Relaxed point defects in As7In8Te2Cs (P-4m2)

Each is one defect in a periodic cell, named by the atoms that it adds and removes. Nearby atoms may have rearranged, and its site needn't be the most stable one. Unless it was free, the lattice is the bulk crystal's, which may come from another functional.

One interstitial Te atom (As35Cs5In40Te11, charge -1, atomic moments summing to 0.5 μB), loosely relaxed in r2SCAN:
91
Lattice="-8.709 4.3545 0 4.3545 8.709 0 0 4.3545 -29.4766" pbc="T T T"
In -6.627 8.623 -28.013
In -2.317 8.65 -27.994
In -2.009 12.97 -28.006
In 2.234 13.106 -27.968
Te 0.998 7.361 -27.862
In -5.463 13.11 -27.24
As -2.061 10.814 -26.489
As -2.228 15.118 -26.477
As -2.295 6.525 -26.405
As 2.298 11.046 -26.338
As -6.488 9.852 -25.678
In -4.285 11.161 -25.083
In -4.457 6.604 -24.892
In -0.07 6.6 -24.925
In 0.068 10.908 -24.91
In -4.277 15.432 -24.78
As 0.039 8.748 -23.384
As -4.278 8.85 -23.447
As -0.008 13.097 -23.391
As -4.301 13.172 -23.352
As -0.039 4.477 -23.236
In -2.17 8.67 -21.891
In 2.216 8.699 -21.883
In -6.452 8.758 -21.921
In 2.127 13.032 -21.813
In -2.142 13.06 -21.844
As -6.501 6.57 -20.384
As -2.16 10.862 -20.362
As -2.175 6.527 -20.333
As -6.498 10.897 -20.349
As 2.157 10.852 -20.33
In 0.019 6.529 -18.868
In -4.327 10.901 -18.854
In -4.334 15.258 -18.89
In -4.356 6.558 -18.848
In -0.012 10.867 -18.834
Te 0.009 4.352 -17.1
Te -4.358 8.729 -17.072
Te -0.014 8.688 -17.074
Te -4.338 13.089 -17.103
Te -0.001 13.069 -17.096
Cs -6.537 6.535 -14.775
Cs -2.19 6.522 -14.776
Cs -6.532 10.886 -14.779
Cs -2.187 10.886 -14.779
Cs 2.172 10.882 -14.789
Te -4.378 4.34 -12.407
Te -0.012 4.343 -12.404
Te -4.366 8.702 -12.405
Te -0.012 8.699 -12.403
Te -4.369 13.058 -12.402
In -2.198 4.327 -10.656
In -6.543 8.692 -10.649
In -2.19 8.696 -10.647
In 2.163 8.688 -10.645
In -2.195 13.047 -10.641
As -2.203 6.507 -9.157
As -6.555 6.518 -9.141
As 2.16 6.512 -9.139
As -2.192 10.869 -9.136
As 2.153 10.865 -9.139
In -0.025 2.157 -7.629
In -4.374 6.519 -7.637
In -0.03 6.498 -7.649
In -4.371 10.872 -7.625
In -0.018 10.87 -7.617
As -4.378 4.35 -6.126
As -0.03 4.333 -6.128
As -4.382 8.69 -6.129
As -0.052 8.669 -6.146
As -4.371 13.046 -6.12
In 2.129 8.648 -4.652
In -6.544 4.344 -4.594
In -2.204 4.355 -4.604
In -6.562 8.665 -4.616
In -2.215 8.681 -4.601
As -2.284 2.125 -3.187
As -6.57 6.516 -3.079
As -2.229 6.522 -3.079
As 2.164 6.486 -3.124
As -2.206 10.866 -3.111
In -0.127 2.128 -1.681
In -0.001 6.591 -1.611
In -4.381 10.854 -1.584
In -0.041 10.894 -1.575
In -4.407 6.531 -1.519
As -0.349 4.344 -0.284
As -4.162 8.719 -0.074
As 0.111 8.725 -0.068
As 4.307 8.67 -0.125
As -4.474 4.343 -0.046

One interstitial As atom (As36Cs5In40Te10, charge +1), relaxed in r2SCAN:
91
Lattice="-8.709 4.3545 0 4.3545 8.709 0 0 4.3545 -29.4766" pbc="T T T"
In -6.524 8.707 -27.99
In -2.17 8.709 -27.994
In 2.174 8.704 -27.989
In -2.172 13.061 -27.999
In 2.181 13.056 -27.999
As -2.172 6.524 -26.486
As -6.524 10.884 -26.469
As -2.174 10.885 -26.478
As 2.174 10.883 -26.474
As -2.166 15.234 -26.481
In -4.341 6.52 -24.985
In 0 6.508 -24.987
In -4.344 10.883 -24.975
In -0.003 10.895 -24.974
In -4.35 15.224 -24.996
As 0.014 4.328 -23.465
As -4.363 8.7 -23.463
As -0.022 8.696 -23.484
As -4.329 13.063 -23.456
As 0.007 13.071 -23.448
In -2.155 4.332 -21.976
In -6.529 8.699 -21.957
In -2.192 8.723 -21.978
In 2.167 8.737 -22.027
In -2.161 13.14 -21.934
As -2.165 6.529 -20.486
As -6.523 10.904 -20.464
As -2.143 10.916 -20.471
As 2.122 10.861 -20.455
As -6.542 6.572 -20.352
In -4.278 11.041 -18.961
In -4.295 6.441 -18.945
In -0.043 6.701 -18.934
In -0.021 10.898 -18.907
In -4.439 15.159 -18.949
As -6.565 9.322 -18.011
Te -0.305 4.286 -17.129
Te -4.103 8.65 -17.137
Te -0.115 8.76 -17.086
Te 0.087 13.044 -17.113
Te -4.355 13.082 -17.091
Cs -6.525 6.548 -14.67
Cs 2.14 6.585 -14.636
Cs 2.129 10.833 -14.562
Cs -2.183 10.95 -14.575
Cs -2.182 6.53 -14.518
Te -0.006 4.339 -12.339
Te -4.375 4.371 -12.319
Te -4.374 8.737 -12.34
Te -0.02 8.712 -12.313
Te -4.365 13.079 -12.326
In -2.184 4.35 -10.562
In -6.544 8.707 -10.565
In -2.205 8.712 -10.556
In 2.167 8.706 -10.554
In -2.196 13.068 -10.548
As -6.541 6.536 -9.057
As -2.189 6.528 -9.065
As 2.165 6.526 -9.061
As -2.191 10.886 -9.058
As 2.168 10.885 -9.061
In -0.013 6.528 -7.552
In -0.01 10.88 -7.551
In -0.01 2.175 -7.548
In -4.362 6.525 -7.55
In -4.368 10.88 -7.548
As -4.362 4.348 -6.047
As -0.006 4.351 -6.046
As -4.358 8.703 -6.047
As -0.006 8.705 -6.048
As -4.361 13.059 -6.048
In -6.537 4.346 -4.54
In -2.184 4.349 -4.54
In -6.535 8.701 -4.541
In -2.181 8.702 -4.538
In 2.172 8.702 -4.541
As -2.178 2.171 -3.034
As -6.532 6.525 -3.033
As -2.179 6.525 -3.032
As 2.179 6.525 -3.035
As -2.177 10.879 -3.032
In 0 2.169 -1.531
In -4.355 6.529 -1.527
In 0.002 6.524 -1.533
In -4.354 10.879 -1.529
In 0.002 10.883 -1.529
As 0.003 4.348 -0.021
As -4.35 4.351 -0.015
As -4.356 8.705 -0.013
As 0.004 8.703 -0.022
As -4.347 13.056 -0.016

One interstitial As atom (As36Cs5In40Te10, charge +3), loosely relaxed in r2SCAN:
91
Lattice="-8.709 4.3545 0 4.3545 8.709 0 0 4.3545 -29.4766" pbc="T T T"
In -6.531 8.714 -28.013
In -2.175 8.716 -28.02
In 2.17 8.712 -28.021
In -2.172 13.067 -28.022
In 2.175 13.068 -28.023
As -2.176 6.536 -26.505
As -6.539 10.895 -26.495
As -2.176 10.891 -26.495
As 2.177 10.891 -26.498
As -2.167 15.24 -26.497
In -4.342 6.539 -25.024
In -0.01 6.526 -25.025
In -4.358 10.894 -25.031
In 0.002 10.89 -25.026
In -4.35 15.237 -25.036
As 0.014 4.34 -23.494
As -4.363 8.726 -23.491
As -0.023 8.704 -23.496
As -4.353 13.067 -23.48
As 0.028 13.075 -23.492
In -6.529 8.711 -22.018
In 2.154 8.724 -22.049
In -2.2 8.758 -22.024
In 2.208 13.019 -22.023
In -2.151 13.052 -22.047
As -2.172 6.534 -20.567
As -2.094 10.925 -20.471
As 2.099 10.852 -20.471
As -6.542 6.539 -20.376
As -6.514 10.886 -20.38
In -4.241 6.334 -18.996
In -0.102 6.732 -18.996
In -4.224 11.077 -18.995
In -4.482 15.047 -18.994
In 0.003 10.889 -18.866
As -6.53 8.705 -18.485
Te -0.164 4.358 -17.204
Te -4.188 8.706 -17.2
Te -0.182 8.725 -17.075
Te 0.189 13.05 -17.073
Te -4.351 13.063 -17.061
Cs -6.502 6.525 -14.585
Cs 2.15 6.541 -14.583
Cs 2.16 10.831 -14.518
Cs -2.162 10.941 -14.516
Cs -2.18 6.534 -14.449
Te 0.005 4.323 -12.301
Te -4.359 4.36 -12.284
Te -4.362 8.737 -12.313
Te -0.002 8.703 -12.276
Te -4.351 13.064 -12.291
In -2.174 4.344 -10.516
In -6.529 8.703 -10.52
In -2.192 8.709 -10.514
In 2.183 8.702 -10.507
In -2.181 13.062 -10.503
As -6.533 6.532 -9.026
As -2.179 6.527 -9.036
As 2.173 6.523 -9.029
As -2.181 10.881 -9.024
As 2.178 10.881 -9.027
In -0.001 2.177 -7.516
In -4.353 6.527 -7.519
In -0.005 6.529 -7.522
In -4.36 10.881 -7.516
In -0.001 10.883 -7.52
As -4.357 4.351 -6.028
As -0.001 4.354 -6.026
As -4.354 8.704 -6.027
As -0.003 8.706 -6.029
As -4.356 13.06 -6.029
In -6.534 4.352 -4.526
In -2.18 4.354 -4.526
In -6.532 8.707 -4.526
In -2.177 8.707 -4.525
In 2.175 8.707 -4.528
As -2.18 2.176 -3.028
As -6.534 6.53 -3.027
As -2.181 6.53 -3.027
As 2.179 6.531 -3.029
As -2.178 10.885 -3.026
In -0.003 2.172 -1.536
In -4.358 6.535 -1.532
In 0 6.53 -1.54
In -4.354 10.883 -1.533
In -0.002 10.89 -1.533
As -4.356 4.358 -0.022
As -0.002 4.355 -0.03
As -4.356 8.709 -0.019
As 0.001 8.708 -0.031
As -4.353 13.061 -0.023

One interstitial As atom (As36Cs5In40Te10, charge -1), loosely relaxed in r2SCAN:
91
Lattice="-8.709 4.3545 0 4.3545 8.709 0 0 4.3545 -29.4766" pbc="T T T"
In -6.456 8.713 -27.977
In -2.105 8.71 -27.981
In 2.25 8.707 -27.98
In -2.104 13.064 -27.981
In 2.255 13.062 -27.978
As -2.088 6.532 -26.49
As -6.439 10.888 -26.481
As -2.079 10.888 -26.489
As 2.274 10.883 -26.487
As -2.082 15.241 -26.489
In -4.258 6.518 -24.96
In 0.09 6.537 -24.961
In -4.251 10.887 -24.964
In 0.102 10.885 -24.961
In -4.252 15.238 -24.963
As 0.086 4.357 -23.481
As -4.243 8.704 -23.492
As 0.101 8.713 -23.468
As -4.227 13.063 -23.471
As 0.104 13.053 -23.463
In -6.432 8.695 -21.989
In 2.299 8.739 -21.968
In -2.079 4.35 -21.927
In -2.083 8.722 -21.938
In -2.064 13.034 -21.909
As -6.297 6.545 -20.497
As -6.38 10.896 -20.518
As -1.978 6.536 -20.448
As -1.986 10.853 -20.409
As 2.359 10.885 -20.44
In -4.224 10.903 -18.974
In -4.093 15.347 -18.955
In 0.231 6.421 -18.907
In -4.089 6.445 -18.846
In 0.271 10.959 -18.78
Te -1.134 13.087 -17.503
As 0.462 4.338 -17.329
Te -4.724 13.109 -17.274
Te -2.189 4.342 -17.245
Te -4.412 8.71 -17.187
Te -0.083 8.659 -17.176
Cs 2.119 6.509 -14.83
Cs -6.612 6.572 -14.754
Cs -2.236 10.841 -14.806
Cs -2.215 6.74 -14.584
Cs 2.149 10.676 -14.558
Te -4.361 4.355 -12.354
Te -0.01 4.355 -12.337
Te -4.38 8.743 -12.311
Te -0.005 8.703 -12.284
Te -4.337 13.022 -12.314
In -2.189 4.358 -10.594
In -6.555 8.716 -10.569
In -2.197 8.715 -10.559
In 2.194 8.706 -10.561
In -2.158 13.061 -10.576
As -6.517 6.533 -9.066
As -2.173 6.527 -9.065
As -2.158 10.892 -9.053
As 2.197 10.895 -9.068
As 2.187 6.532 -9.05
In 0.018 2.18 -7.559
In -4.342 6.533 -7.555
In 0.007 6.535 -7.556
In -4.336 10.889 -7.552
In 0.026 10.886 -7.556
As -4.323 4.355 -6.05
As 0.032 4.357 -6.051
As -4.321 8.711 -6.048
As 0.032 8.711 -6.048
As -4.325 13.068 -6.049
In -6.497 4.354 -4.54
In -2.142 4.358 -4.541
In -6.496 8.712 -4.541
In -2.141 8.711 -4.537
In 2.212 8.711 -4.538
As -2.127 2.181 -3.039
As -6.481 6.533 -3.04
As -2.124 6.533 -3.037
As 2.228 6.533 -3.037
As -2.127 10.887 -3.036
In 0.054 2.177 -1.524
In -4.299 6.534 -1.524
In 0.056 6.533 -1.52
In -4.301 10.888 -1.52
In 0.054 10.888 -1.521
As -8.636 4.356 -0.023
As -4.285 4.358 -0.026
As 0.07 4.353 -0.025
As -4.285 8.71 -0.025
As 0.072 8.711 -0.023

One interstitial As atom (As36Cs5In40Te10, charge -3), loosely relaxed in r2SCAN:
91
Lattice="-8.709 4.3545 0 4.3545 8.709 0 0 4.3545 -29.4766" pbc="T T T"
In -6.515 8.707 -28.12
In 2.171 8.691 -28.115
In -2.173 8.703 -27.958
In 2.191 13.016 -27.971
In -2.185 13.098 -27.973
As -6.529 10.874 -26.711
As -2.148 6.497 -26.479
As 2.172 10.816 -26.501
As -2.201 10.91 -26.478
As -2.169 15.296 -26.5
In -4.337 6.501 -24.944
In 0.035 6.527 -24.916
In -4.391 10.877 -24.922
In -0.01 10.905 -24.939
In -4.353 15.232 -24.932
As -0.192 4.256 -23.394
As -4.286 8.589 -23.371
As -0.078 8.822 -23.359
As -6.536 10.898 -23.43
As -4.164 13.15 -23.388
As 0.002 13.06 -23.389
In 2.252 8.653 -21.869
In -6.609 8.776 -21.881
In -2.185 8.718 -21.814
In 2.109 12.969 -21.826
In -2.105 13.166 -21.826
As -2.134 6.496 -20.304
As -6.509 6.616 -20.282
As 2.16 10.814 -20.277
As -2.222 10.935 -20.298
As -6.53 10.888 -20.083
In -4.314 6.572 -18.814
In -0.039 10.855 -18.812
In -4.35 15.242 -18.794
In -0.015 6.518 -18.692
In -4.339 10.917 -18.689
Te 0.004 13.068 -17.061
Te -4.271 8.695 -16.956
Te -0.074 8.735 -16.951
Te -0.039 4.308 -16.944
Te -4.308 13.122 -16.934
Cs -6.529 10.891 -14.792
Cs -6.491 6.543 -14.732
Cs -2.173 6.506 -14.717
Cs -2.174 10.922 -14.717
Cs 2.147 10.88 -14.728
Te 0.005 4.344 -12.388
Te -4.348 4.361 -12.37
Te -4.357 8.721 -12.379
Te 0.002 8.703 -12.391
Te -4.356 13.079 -12.393
In -2.165 4.357 -10.616
In -6.535 8.71 -10.617
In -2.174 8.711 -10.623
In 2.179 8.709 -10.626
In -2.184 13.065 -10.619
As -6.533 6.532 -9.116
As -2.177 6.536 -9.119
As 2.177 6.534 -9.121
As -2.179 10.885 -9.121
As 2.178 10.884 -9.122
In -0.003 2.173 -7.605
In -4.354 6.534 -7.605
In 0.001 6.525 -7.607
In -4.356 10.882 -7.606
In 0 10.893 -7.611
As -0.003 4.346 -6.103
As -4.354 4.359 -6.102
As -4.365 8.707 -6.097
As 0.002 8.708 -6.116
As -4.345 13.059 -6.101
In -6.522 4.364 -4.575
In -2.178 4.35 -4.582
In -6.544 8.692 -4.574
In -2.176 8.714 -4.6
In 2.178 8.698 -4.6
As -2.167 2.158 -3.102
As -6.53 6.527 -3.052
As -2.183 6.543 -3.102
As 2.155 6.525 -3.094
As -2.153 10.885 -3.093
In -0.027 6.551 -1.562
In -4.353 10.88 -1.618
In 0.03 10.853 -1.565
In -0.015 2.164 -1.54
In -4.335 6.531 -1.541
As -4.297 4.32 -0.09
As -0.046 4.371 -0.087
As -4.317 8.743 -0.093
As 4.322 8.663 -0.091
As 0.004 8.703 -0.023

One interstitial As atom (As36Cs5In40Te10, charge +2, atomic moments summing to 0.5 μB), loosely relaxed in r2SCAN:
91
Lattice="-8.709 4.3545 0 4.3545 8.709 0 0 4.3545 -29.4766" pbc="T T T"
In -6.532 8.714 -28.014
In -2.175 8.715 -28.017
In 2.174 8.713 -28.016
In -2.174 13.066 -28.017
In 2.176 13.07 -28.018
As -2.175 6.536 -26.496
As -6.538 10.892 -26.491
As -2.178 10.888 -26.491
As 2.176 10.893 -26.494
As -2.169 15.242 -26.492
In -4.347 6.541 -25.013
In -0.006 6.523 -25.011
In -4.359 10.889 -25.018
In 0.002 10.888 -25.014
In -4.351 15.237 -25.023
As 0.014 4.34 -23.478
As -4.369 8.722 -23.476
As -0.013 8.704 -23.49
As -4.355 13.065 -23.48
As 0.017 13.072 -23.489
In -6.533 8.71 -21.984
In -2.191 8.749 -22.018
In 2.164 8.711 -22.026
In 2.194 13.027 -22.015
In -2.162 13.066 -22.029
As -2.173 6.534 -20.543
As -2.114 10.917 -20.468
As 2.117 10.86 -20.465
As -6.539 6.522 -20.409
As -6.52 10.9 -20.411
In -4.269 6.372 -18.995
In -0.075 6.696 -18.994
In -4.256 11.048 -18.991
In -4.45 15.084 -18.987
In 0 10.891 -18.889
As -6.529 8.698 -18.26
Te -0.238 4.363 -17.132
Te -4.109 8.709 -17.137
Te -0.187 8.724 -17.091
Te -4.355 13.066 -17.074
Te 0.19 13.056 -17.088
Cs -6.507 6.517 -14.557
Cs 2.154 6.548 -14.554
Cs 2.153 10.824 -14.489
Cs -2.149 10.947 -14.49
Cs -2.178 6.534 -14.412
Te 0.01 4.328 -12.326
Te -4.359 4.358 -12.301
Te -4.363 8.732 -12.332
Te 0.003 8.705 -12.301
Te -4.353 13.064 -12.316
In -2.168 4.346 -10.538
In -6.529 8.705 -10.541
In -2.189 8.708 -10.538
In 2.186 8.702 -10.53
In -2.184 13.06 -10.526
As -2.179 6.527 -9.056
As -6.533 6.532 -9.048
As 2.175 6.523 -9.048
As -2.181 10.88 -9.045
As 2.179 10.882 -9.048
In -0.001 2.176 -7.536
In -4.354 6.527 -7.542
In -0.004 6.529 -7.541
In -4.358 10.88 -7.535
In 0 10.881 -7.54
As -4.357 4.351 -6.044
As -0.002 4.353 -6.041
As -4.354 8.703 -6.043
As -0.002 8.706 -6.043
As -4.356 13.061 -6.043
In -6.533 4.352 -4.54
In -2.18 4.355 -4.541
In -6.532 8.705 -4.541
In -2.178 8.707 -4.539
In 2.176 8.707 -4.541
As -2.18 2.176 -3.037
As -6.534 6.53 -3.035
As -2.179 6.53 -3.035
As 2.178 6.529 -3.038
As -2.178 10.885 -3.034
In -0.003 2.175 -1.542
In -4.356 6.534 -1.54
In 0.001 6.53 -1.544
In -4.356 10.884 -1.54
In -0.001 10.888 -1.54
As -4.356 4.357 -0.025
As 0.001 4.355 -0.029
As -4.355 8.709 -0.024
As -0.001 8.708 -0.029
As -4.353 13.063 -0.026

One interstitial As atom (As36Cs5In40Te10, charge -2, atomic moments summing to 0.6 μB), loosely relaxed in r2SCAN:
91
Lattice="-8.709 4.3545 0 4.3545 8.709 0 0 4.3545 -29.4766" pbc="T T T"
In -6.519 8.706 -28.115
In 2.169 8.7 -28.115
In -2.176 8.704 -27.966
In 2.182 13.024 -27.976
In -2.179 13.088 -27.973
As -6.53 10.879 -26.707
As -2.16 6.505 -26.484
As 2.171 10.823 -26.507
As -2.194 10.902 -26.48
As -2.169 15.292 -26.507
In -4.347 6.517 -24.937
In 0.033 6.499 -24.936
In -4.391 10.905 -24.933
In -0.003 10.893 -24.935
In -4.354 15.234 -24.942
As -0.196 4.248 -23.395
As -4.309 8.62 -23.377
As -0.05 8.793 -23.374
As -6.539 10.897 -23.42
As 0.002 13.061 -23.398
As -4.156 13.16 -23.391
In -6.634 8.773 -21.858
In -2.179 8.714 -21.842
In 2.281 8.653 -21.849
In 2.101 12.974 -21.831
In -2.097 13.16 -21.831
As -2.142 6.502 -20.317
As -6.511 6.605 -20.285
As 2.162 10.822 -20.283
As -2.209 10.924 -20.315
As -6.528 10.887 -20.074
In -4.316 6.572 -18.822
In -0.035 10.85 -18.823
In -4.35 15.239 -18.803
In -0.027 6.523 -18.702
In -4.323 10.903 -18.699
Te 0 13.064 -17.083
Te -0.043 4.305 -16.967
Te -4.275 8.69 -16.966
Te -0.072 8.735 -16.965
Te -4.309 13.116 -16.959
Cs -6.496 6.543 -14.755
Cs -6.531 10.89 -14.812
Cs 2.149 10.886 -14.753
Cs -2.171 6.5 -14.737
Cs -2.176 10.924 -14.734
Te 0.007 4.351 -12.362
Te -4.351 8.723 -12.358
Te 0.003 8.699 -12.358
Te -4.36 13.074 -12.364
Te -4.355 4.359 -12.345
In -2.168 4.357 -10.606
In -6.53 8.709 -10.607
In -2.175 8.71 -10.609
In 2.179 8.71 -10.607
In -2.187 13.065 -10.605
As -6.529 6.532 -9.097
As -2.173 6.534 -9.099
As 2.178 6.533 -9.1
As -2.176 10.886 -9.099
As 2.177 10.888 -9.099
In -0.001 2.171 -7.595
In -4.351 6.535 -7.595
In 0.004 6.53 -7.592
In -4.354 10.884 -7.595
In 0.001 10.89 -7.595
As -0.002 4.347 -6.1
As -4.351 4.36 -6.098
As -4.366 8.71 -6.093
As 0.001 8.71 -6.102
As -4.345 13.058 -6.094
In -2.175 4.349 -4.584
In -6.52 4.363 -4.574
In -6.544 8.695 -4.573
In -2.181 8.718 -4.595
In 2.18 8.694 -4.593
As -2.166 2.16 -3.107
As -6.53 6.528 -3.06
As -2.184 6.542 -3.11
As 2.157 6.522 -3.093
As -2.155 10.889 -3.095
In -0.029 6.547 -1.565
In -4.353 10.879 -1.607
In 0.03 10.861 -1.568
In -0.014 2.167 -1.545
In -4.336 6.531 -1.549
As -4.305 4.329 -0.094
As -0.045 4.369 -0.092
As -4.318 8.733 -0.096
As 4.322 8.673 -0.095
As 0.001 8.705 -0.04

One interstitial Cs atom (As35Cs6In40Te10, charge +1), loosely relaxed in r2SCAN:
91
Lattice="-8.709 4.3545 0 4.3545 8.709 0 0 4.3545 -29.4766" pbc="T T T"
In -6.534 8.691 -28.005
In -2.177 8.706 -28.012
In 2.175 8.704 -28.012
In -2.171 13.046 -28.006
In 2.174 13.049 -28.006
As -2.175 6.523 -26.523
As -6.535 10.874 -26.524
As -2.178 10.867 -26.502
As 2.185 10.871 -26.504
As -2.177 15.217 -26.508
In -4.346 6.518 -25.033
In -0.002 6.483 -25.037
In 0.005 10.84 -25.02
In -4.366 10.872 -25.029
In -4.348 15.19 -25.009
As 0.025 13.038 -23.557
As 0.036 4.31 -23.524
As 0.008 8.644 -23.531
As -4.386 8.698 -23.528
As -4.372 13.018 -23.488
In -2.192 8.675 -22.092
In 2.206 12.953 -22.077
In -2.145 13.068 -22.078
In 2.15 8.591 -21.991
In -6.529 8.695 -21.987
As -2.273 6.457 -20.652
As -2.031 10.871 -20.614
As -6.556 6.493 -20.515
As 2.149 10.791 -20.55
As -6.532 10.809 -20.391
In -4.382 6.375 -19.054
In -0.202 6.529 -19.096
In -4.141 10.864 -19.126
In -4.395 15.099 -19.07
In 0.043 10.865 -18.958
Te -3.718 8.555 -17.47
Te -0.591 4.212 -17.432
Te 0.156 8.665 -17.22
Te -4.274 12.99 -17.238
Te -0.17 13.019 -17.177
Cs -6.493 10.191 -16.596
Cs -6.537 6.548 -14.816
Cs 2.126 10.858 -14.754
Cs -2.103 6.552 -14.664
Cs -2.235 10.908 -14.658
Cs 2.167 6.807 -13.413
Te -0.052 4.332 -12.276
Te -4.366 4.43 -12.336
Te -4.334 8.626 -12.259
Te -4.262 13.343 -12.161
Te -0.078 9.022 -12.134
In -2.236 4.396 -10.53
In -6.549 8.639 -10.499
In -2.086 13.094 -10.458
In -2.232 8.743 -10.407
In 2.188 8.888 -10.416
As 2.174 6.564 -9.106
As -2.184 6.539 -8.993
As -2.202 10.933 -8.965
As -6.509 6.538 -8.944
As 2.163 11.009 -8.925
In 0.009 2.219 -7.458
In 0.028 6.549 -7.542
In -4.332 6.564 -7.452
In -4.406 10.931 -7.515
In -0.034 10.915 -7.453
As -4.365 4.383 -5.977
As 0.018 4.404 -6.001
As 0.001 8.71 -6.019
As -4.353 8.759 -6.009
As -4.376 13.088 -6.003
In -6.55 4.367 -4.495
In -2.169 4.375 -4.505
In -6.521 8.729 -4.496
In -2.174 8.727 -4.513
In 2.165 8.725 -4.5
As -2.176 2.194 -3.018
As -6.539 6.546 -3.013
As -2.181 6.549 -3.019
As 2.182 6.547 -3.009
As -2.174 10.895 -3.013
In -0.004 2.178 -1.512
In -4.358 6.532 -1.519
In -0.002 6.536 -1.524
In -4.351 10.883 -1.512
In 0.004 10.891 -1.518
As -4.357 4.354 -0.024
As -0.001 4.36 -0.029
As -4.352 8.703 -0.022
As 0.001 8.708 -0.028
As -4.355 13.06 -0.022

One interstitial In atom (As35Cs5In41Te10, charge +3), relaxed in r2SCAN:
91
Lattice="-8.709 4.3545 0 4.3545 8.709 0 0 4.3545 -29.4766" pbc="T T T"
In -6.531 8.713 -28.027
In -2.174 8.718 -28.029
In 2.17 8.721 -28.03
In -2.171 13.061 -28.032
In 2.175 13.066 -28.033
As -2.175 6.535 -26.509
As -6.534 10.898 -26.501
As -2.175 10.889 -26.489
As 2.175 10.894 -26.489
As -2.172 15.236 -26.5
In -4.346 6.546 -25.044
In -0.005 6.515 -25.044
In -4.36 10.904 -25.037
In 0.001 10.89 -25.018
In -4.348 15.226 -25.039
As 0.009 4.334 -23.5
As -4.358 8.73 -23.502
As -0.013 8.685 -23.496
As 0.018 13.092 -23.492
As -4.352 13.065 -23.448
In -6.527 8.71 -22.051
In 2.149 8.719 -22.034
In -2.197 8.77 -22.045
In 2.204 13.007 -22.041
In -2.146 13.06 -22.032
As -2.172 6.535 -20.607
As 2.078 10.848 -20.473
As -2.07 10.927 -20.475
As -6.542 6.589 -20.333
As -6.51 10.834 -20.335
In -4.194 6.318 -19
In -0.148 6.752 -19.003
In -4.173 11.093 -18.979
In -4.529 15.037 -18.976
In 0.004 10.888 -18.839
In -6.53 8.71 -18.474
Te -0.299 4.371 -17.237
Te -4.055 8.696 -17.237
Te -0.111 8.715 -17.064
Te 0.116 13.06 -17.064
Te -4.351 13.063 -17.042
Cs -6.512 6.534 -14.495
Cs 2.158 6.532 -14.494
Cs -2.179 6.533 -14.38
Cs 2.158 10.843 -14.449
Cs -2.157 10.929 -14.448
Te 0.005 4.334 -12.309
Te -4.361 4.363 -12.293
Te -4.362 8.732 -12.317
Te 0.002 8.703 -12.292
Te -4.351 13.064 -12.309
In -2.175 4.345 -10.518
In -6.53 8.705 -10.521
In -2.187 8.708 -10.519
In 2.185 8.703 -10.516
In -2.185 13.059 -10.512
As -6.535 6.53 -9.036
As -2.18 6.527 -9.041
As 2.174 6.526 -9.036
As -2.182 10.88 -9.033
As 2.177 10.881 -9.035
In -0.002 2.176 -7.524
In -4.356 6.526 -7.53
In -0.005 6.529 -7.529
In -4.359 10.882 -7.524
In -0.002 10.882 -7.527
As -4.358 4.351 -6.035
As -0.003 4.353 -6.032
As -4.356 8.704 -6.035
As -0.003 8.706 -6.034
As -4.356 13.061 -6.034
In -6.534 4.351 -4.535
In -2.182 4.355 -4.537
In -6.533 8.705 -4.538
In -2.18 8.706 -4.536
In 2.176 8.706 -4.538
As -2.179 2.176 -3.035
As -6.534 6.529 -3.031
As -2.182 6.53 -3.031
As 2.178 6.529 -3.034
As -2.178 10.883 -3.031
In 0 6.53 -1.553
In -0.004 2.175 -1.547
In -4.359 6.534 -1.542
In -4.355 10.882 -1.545
In 0 10.886 -1.545
As -4.355 4.356 -0.025
As -0.001 4.357 -0.033
As -4.356 8.709 -0.022
As 0.002 8.706 -0.034
As -4.353 13.061 -0.026
